Crystal record: KRhS2 (P-3m1)

KRhS2 was derived from LiRhS2 (P-3m1; itself a constructed crystal) by replacing Li by K.

r2SCAN: meta-GGA DFT (VASP), gave the structure
HSE06: hybrid DFT (VASP), at the r2SCAN geometry
PBEsol: plane-wave DFT (VASP), relaxed for itself

Computing times, on virtual CPUs of a shared Intel Xeon server
Method | k-points | One run
r2SCAN (VASP) | 9×9×5 | not given
PBEsol (VASP) | 9×9×5 | not given
SCAN (GPAW) | 9×9×5 | 2 min on 2 CPUs
HLE17 (VASP) | 9×9×5 | not given
B1WC (VASP) | 5×5×3 | not given
HSE06 (VASP) | 5×5×3 | not given
PBEsol+DMFT (w2dynamics) | 16×16×8 | not given
One run is the wall time to compute the 4-atom cell from scratch, at fixed geometry with those k-points, plus any analysis of its bands, orbitals and charges, which differs between methods. DMFT's k-points and times are for primitive cells, which can have fewer atoms, and one run covers its bands and all the iterations of its loop.

The formation energy's elemental references include the S8 molecule. For the thermal conductivity, force constants were fitted to randomly displaced supercells, with k-meshes of their own, for the phonons' Boltzmann equation with three-phonon, four-phonon and isotope scattering. The crystal is perfect, ordered and at its 0 K volume, and conduction and scattering by electrons are left out. With r2SCAN or PBEsol, half of about 90 measured crystals came within a fifth and nine in ten within a factor of 2, not counting the softest and most anharmonic, for which no value is given. Where no program gave Born charges under r2SCAN, PBEsol's were used, which in eleven tests changed a value by up to 4%. A learned potential lacks long-range dipole forces, and is typically 10 to 25% from DFT.

Band gap (eV): r2SCAN gives 1.36, HSE06 gives 2.29, PBEsol gives 1.02
Formation energy (eV/atom): r2SCAN gives −0.940, PBEsol gives −0.823
Volume per atom (Å³): r2SCAN gives 20.23, PBEsol gives 19.74
Mean lattice thermal conductivity at 300 K (W/(m K)): r2SCAN gives 13.8

In r2SCAN the gap is indirect; the valence edge is mainly Rh d and S p; the conduction edge is mainly Rh d. Dynamical mean-field theory (PBEsol+DMFT in w2dynamics; U = 4.5 eV and J = 0.67 eV on Rh d; a static U of 3 eV on S p) describes the paramagnet at 600 K. Such results depend on U and J, and a gap is typically 0.6 eV off. The paramagnet is an insulator, whose states are 50% Rh d just below the gap and 46% just above. It has a gap of about 1.5 eV and no large unscreened d moment.

At 0 K, r2SCAN finds no imaginary vibration at the zone centre.

The crystal is trigonal (P-3m1). Its primitive cell in POSCAR format:
KRhS2
1.0
3.6568 0 0
-1.8284 3.1669 0
0 0 6.9873
K S Rh
1 2 1
Direct
0 0 0
0.3333 0.6667 0.3328
0.6667 0.3333 0.6672
0 0 0.5